Relaxed surfaces of Nb2GeC (P63/mmc)

Miller indices refer to the conventional cell with roughly a = 3.3 Å, c = 12.5 Å. A slab's termination, or an adsorbate's site, needn't be the most stable one. Unless it was free, the lattice is the bulk crystal's, which may come from another functional.

A (10-10) slab (8 C, 8 Ge and 16 Nb atoms), relaxed in r2SCAN:
32
Lattice="3.2652 0 0 0 12.4369 0 0 0 27.0337" pbc="T T F"
Ge 1.633 3.109 7.384
Nb 0 1.259 8.492
Nb 0 4.959 8.492
C 1.633 0.035 9.237
C 1.633 6.183 9.237
Ge 0 3.109 10.267
Nb 0 7.269 10.254
Nb 0 11.386 10.254
Ge 1.633 9.328 10.939
Nb 1.633 1.22 11.214
Nb 1.633 4.998 11.214
C 0 0.017 12.116
C 0 6.201 12.116
Nb 1.633 7.391 13.036
Nb 1.633 11.265 13.036
Ge 1.633 3.109 13.115
Ge 0 9.328 13.919
Nb 0 1.172 13.998
Nb 0 5.046 13.998
C 1.633 6.236 14.918
C 1.633 12.42 14.918
Nb 0 7.438 15.819
Nb 0 11.217 15.819
Ge 0 3.109 16.094
Nb 1.633 1.051 16.78
Nb 1.633 5.168 16.78
Ge 1.633 9.328 16.766
C 0 6.254 17.797
C 0 12.401 17.797
Nb 1.633 7.478 18.542
Nb 1.633 11.178 18.542
Ge 0 9.328 19.65

A (10-11) slab (8 C, 8 Ge and 16 Nb atoms), relaxed in r2SCAN with the first 13 atoms held:
32
Lattice="3.2652 0 0 1.6326 12.7543 0 0 0 26.7565" pbc="T T F"
C 3.265 4.81 11.324
Ge 1.633 1.569 11.554
Nb 1.633 12.215 12.041
Nb 1.633 5.734 12.501
C 3.265 10.873 12.703
Nb 3.265 3.259 12.905
Nb 1.633 9.532 13.364
Ge 3.265 7.424 13.852
C 1.633 4.183 14.082
Ge 3.265 0.942 14.311
Nb 3.265 11.588 14.799
Nb 3.265 5.107 15.258
C 1.633 10.247 15.46
Nb 3.265 4.481 7.614
Ge 3.265 2.078 8.399
C 1.633 5.442 8.539
Nb 1.633 0.122 9.469
Nb 3.266 6.275 9.777
C 1.633 11.519 9.852
Nb 1.633 3.809 10.169
Nb 3.265 10.245 10.631
Ge 1.633 8.105 10.914
Nb 1.633 2.629 15.708
Nb 3.266 8.871 16.076
Ge 1.633 6.789 16.588
C 3.265 3.525 16.89
Ge 1.634 0.352 17.254
Nb 1.633 10.914 17.496
Nb 1.631 4.549 17.877
C 3.266 9.628 18.243
Nb 1.633 8.263 18.693
Ge 3.265 6.184 19.309

A (20-21) slab (16 C, 16 Ge and 32 Nb atoms), relaxed in r2SCAN with the first 28 atoms held:
64
Lattice="3.2652 0 0 1.6326 25.034 0 0 0 27.906" pbc="T T F"
Nb 1.633 16.849 11.605
Ge 1.633 2.344 11.853
C 3.265 11.718 11.97
Ge 1.633 21.093 12.087
Nb 1.633 6.588 12.335
Nb 3.265 0.303 12.569
C 3.265 17.897 12.672
Nb 1.633 10.458 12.775
Nb 3.265 4.173 13.009
Ge 1.633 14.701 13.258
C 3.265 24.076 13.375
Ge 3.265 8.416 13.492
Nb 1.633 18.945 13.74
Nb 3.265 12.66 13.974
C 1.633 5.22 14.077
Nb 1.633 22.815 14.18
Nb 3.265 16.53 14.414
Ge 3.265 2.025 14.662
C 1.633 11.399 14.78
Ge 3.265 20.774 14.897
Nb 3.265 6.268 15.145
Nb 3.265 25.017 15.379
C 1.633 17.578 15.482
Nb 3.265 10.138 15.585
Nb 1.633 3.853 15.819
Ge 3.265 14.382 16.067
C 1.633 23.756 16.184
Ge 1.633 8.097 16.301
Nb 3.265 4.779 7.631
Ge 1.633 15.376 7.685
C 1.633 5.846 8.436
Nb 3.265 13.372 8.517
Ge 3.265 2.469 8.667
Nb 3.265 17.135 8.946
C 1.633 12.069 9.097
Nb 3.265 6.808 9.579
C 1.633 18.28 9.817
Nb 1.633 0.645 9.956
Nb 3.265 10.885 10
Nb 1.633 4.401 10.23
Ge 1.633 8.773 10.494
Ge 3.265 15.043 10.468
C 1.633 24.36 10.498
Nb 3.265 19.214 10.975
Nb 1.633 13.024 11.198
C 3.265 5.503 11.272
Nb 3.265 23.181 11.409
Nb 3.265 18.662 16.52
Nb 1.633 12.3 16.728
C 3.265 4.865 16.918
Nb 3.265 22.457 16.951
Nb 1.633 16.277 17.173
Ge 1.633 1.764 17.638
C 3.265 11.136 17.651
Ge 1.633 20.456 17.678
Nb 1.633 5.984 17.792
Nb 1.633 24.641 18.135
Nb 1.633 9.822 18.227
C 3.265 17.221 18.318
Ge 3.265 7.792 19.013
C 3.265 23.446 19.018
Nb 1.633 18.365 19.189
Nb 1.633 22.138 19.62
Ge 3.265 20.132 20.448

A (0001) slab (2 C, 2 Ge and 4 Nb atoms), relaxed in r2SCAN with the first 3 atoms held:
8
Lattice="3.2652 0 0 -1.6326 2.8278 0 0 0 25.2694" pbc="T T F"
C 0 0 10.499
Nb 1.633 0.943 11.661
Ge 0 1.885 13.608
Ge 1.633 0.943 7.134
Nb 0 1.885 9.347
Nb 1.633 0.943 15.556
C 0 0 16.752
Nb 0 1.885 17.823
